Relaxed structures: F-43m GaP(100) on I-4 ZnAl2Se4(100)

4 cells of GaP(100) on 1 of ZnAl2Se4(100), with [010] along [010]; the film is strained by +2.0% and −0.2% in the plane and −0.8% along its normal. The learned potential PET-MAD placed the film on the substrate, for up to three pairs of terminations. DFT then relaxed up to 6 Å on each side of the interface, with the rest of the substrate held and the rest of the film rigid, and the same atoms of each slab alone.

The strained slab of F-43m GaP(100) alone (28 Ga and 28 P atoms), relaxed in r2SCAN+rVV10:
56
Lattice="5.5429 0 0 0 10.8518 0 0 0 33.6" pbc="T T F"
P 4.085 1.438 7.098
P 4.087 6.863 7.098
Ga 3.152 0.323 8.773
Ga 5.218 2.349 8.774
Ga 3.153 5.749 8.773
Ga 5.218 7.775 8.774
P 1.403 1.329 10.029
P 1.404 6.754 10.029
P 4.193 4.06 10.056
P 4.193 9.486 10.055
Ga 2.774 2.712 11.399
Ga 0.034 5.407 11.422
Ga 2.774 8.138 11.399
Ga 0.034 10.832 11.422
P 4.172 1.349 12.752
P 1.408 4.055 12.765
P 4.172 6.775 12.752
P 1.408 9.481 12.765
Ga 0.019 2.702 14.105
Ga 2.791 5.415 14.105
Ga 0.019 8.127 14.105
Ga 2.791 10.841 14.105
P 1.405 1.345 15.453
P 4.176 4.058 15.453
P 1.405 6.771 15.453
P 4.176 9.484 15.453
Ga 2.791 2.702 16.8
Ga 0.019 5.415 16.8
Ga 2.791 8.127 16.8
Ga 0.019 10.841 16.8
P 4.176 1.345 18.148
P 1.405 4.058 18.148
P 4.176 6.771 18.148
P 1.405 9.484 18.148
Ga 0.019 2.702 19.495
Ga 2.791 5.415 19.495
Ga 0.019 8.127 19.495
Ga 2.791 10.841 19.495
P 1.403 1.344 20.821
P 4.174 4.055 20.849
P 1.403 6.77 20.821
P 4.174 9.481 20.849
Ga 0.04 0.002 22.177
Ga 2.768 2.682 22.184
Ga 0.04 5.428 22.177
Ga 2.768 8.107 22.184
P 4.178 1.341 23.538
P 4.178 6.767 23.538
P 1.405 4.06 23.559
P 1.405 9.486 23.559
Ga 5.226 3.035 24.811
Ga 3.134 5.079 24.815
Ga 5.226 8.461 24.811
Ga 3.134 10.505 24.815
P 4.139 4.011 26.501
P 4.139 9.437 26.501

The interface (14 Al, 28 Ga, 28 P, 28 Se and 7 Zn atoms), relaxed in r2SCAN+rVV10:
105
Lattice="5.5429 0 0 0 10.8518 0 0 0 51.84" pbc="T T F"
Se 1.463 1.282 6.698
Se 4.113 4.137 6.809
Al 2.74 2.65 8.041
Zn 0.349 0.457 8.53
Al 5.171 4.981 8.631
Se 4.135 6.881 9.586
Se 1.454 9.416 9.64
Se 4.095 1.47 9.737
Se 1.417 3.954 9.704
Zn 2.758 5.45 11.087
Al 0.011 8.152 11.069
Al 2.786 10.835 11.055
Se 1.373 1.414 12.385
Se 4.231 3.991 12.437
Se 1.403 6.86 12.528
Se 4.083 9.417 12.472
Zn 0 0 13.84
Al 2.771 2.713 13.84
Al 0 5.426 13.84
Se 1.312 3.991 15.244
Se 4.14 6.86 15.152
Se 1.46 9.417 15.209
Se 4.175 1.435 15.3
Al 2.771 0 16.612
Zn 2.771 5.426 16.612
Al 0 8.139 16.612
Se 1.368 1.435 17.924
Se 4.231 3.991 17.98
Se 4.083 9.417 18.015
Se 1.403 6.86 18.071
Zn 0 0 19.383
Al 2.771 2.713 19.383
Al 0 5.426 19.383
Se 4.135 6.844 20.709
Se 1.445 9.373 20.716
Se 4.187 1.418 20.837
Se 1.313 4.003 20.788
Al 2.785 10.78 22.095
Zn 2.732 5.449 22.199
Al 0.015 8.1 22.163
Se 1.479 1.485 23.342
Se 4.19 4.065 23.578
Se 4.084 9.378 23.56
Se 1.389 6.884 23.689
Zn 5.317 0.387 24.514
Al 2.791 2.703 24.99
Al 5.473 5.466 25.042
Se 3.994 1.126 26.286
Se 1.388 4.06 26.324
Ga 4.907 6.896 27.05
Ga 5.455 2.544 27.808
P 1.425 0.991 28.562
P 3.955 4.049 28.672
P 4.657 8.518 28.772
P 0.756 6.96 28.953
Ga 2.665 2.468 29.956
Ga 0.078 10.647 30.032
Ga 2.737 7.839 30.112
Ga 5.343 5.125 30.198
P 4.053 1.05 31.329
P 1.291 3.771 31.413
P 1.341 9.231 31.433
P 3.976 6.455 31.547
Ga 5.43 2.403 32.74
Ga 2.613 5.083 32.829
Ga 5.442 7.855 32.778
Ga 2.707 10.601 32.779
P 1.277 1.061 34.129
P 4.048 3.774 34.129
P 1.277 6.487 34.129
P 4.048 9.2 34.129
Ga 2.663 2.417 35.477
Ga 5.434 5.13 35.477
Ga 2.663 7.843 35.477
Ga 5.434 10.556 35.477
P 4.048 1.061 36.824
P 1.277 3.774 36.824
P 4.048 6.487 36.824
P 1.277 9.2 36.824
Ga 5.434 2.417 38.172
Ga 2.663 5.13 38.172
Ga 5.434 7.843 38.172
Ga 2.663 10.556 38.172
P 1.277 1.061 39.519
P 4.048 3.774 39.519
P 1.277 6.487 39.519
P 4.048 9.2 39.519
Ga 2.666 2.415 40.868
Ga 5.436 5.128 40.862
Ga 2.666 7.84 40.868
Ga 5.436 10.554 40.862
P 4.048 1.053 42.205
P 1.278 3.775 42.204
P 4.048 6.479 42.205
P 1.278 9.201 42.204
Ga 5.436 2.416 43.57
Ga 2.664 5.124 43.588
Ga 5.436 7.842 43.57
Ga 2.664 10.55 43.588
P 1.439 1.229 45.012
P 3.886 3.591 45.016
P 1.439 6.655 45.012
P 3.886 9.017 45.016
Ga 5.43 5.127 45.138
Ga 5.43 10.553 45.138

The strained slab of F-43m GaP(100) alone (28 Ga and 28 P atoms), relaxed in r2SCAN+rVV10:
56
Lattice="5.5429 0 0 0 10.8518 0 0 0 30.24" pbc="T T F"
Ga 5.43 2.411 6.738
Ga 5.429 7.837 6.738
P 1.438 0.883 6.922
P 3.881 3.94 6.921
P 1.437 6.309 6.921
P 3.88 9.366 6.921
Ga 2.661 2.411 8.357
Ga 5.432 5.123 8.369
Ga 2.66 7.836 8.357
Ga 5.432 10.549 8.368
P 4.044 1.055 9.731
P 1.278 3.766 9.731
P 4.043 6.481 9.731
P 1.278 9.192 9.731
Ga 5.433 2.409 11.078
Ga 2.662 5.122 11.079
Ga 5.433 7.835 11.078
Ga 2.662 10.548 11.079
P 1.276 1.051 12.426
P 4.047 3.764 12.426
P 1.276 6.477 12.426
P 4.047 9.19 12.426
Ga 2.661 2.408 13.773
Ga 5.433 5.121 13.773
Ga 2.661 7.834 13.773
Ga 5.433 10.547 13.773
P 4.047 1.051 15.121
P 1.276 3.764 15.121
P 4.047 6.477 15.121
P 1.276 9.19 15.121
Ga 5.433 2.408 16.468
Ga 2.661 5.121 16.468
Ga 5.433 7.834 16.468
Ga 2.661 10.547 16.468
P 1.276 1.051 17.816
P 4.047 3.764 17.816
P 1.276 6.477 17.816
P 4.047 9.19 17.816
Ga 2.665 2.405 19.165
Ga 5.435 5.119 19.159
Ga 2.665 7.831 19.165
Ga 5.435 10.545 19.159
P 4.047 1.044 20.501
P 1.277 3.766 20.5
P 4.047 6.47 20.501
P 1.277 9.192 20.5
Ga 5.434 2.406 21.867
Ga 2.663 5.115 21.885
Ga 5.434 7.832 21.867
Ga 2.663 10.54 21.885
P 1.438 1.22 23.309
P 3.885 3.582 23.312
P 1.438 6.646 23.309
P 3.885 9.008 23.312
Ga 5.428 5.118 23.434
Ga 5.428 10.544 23.434
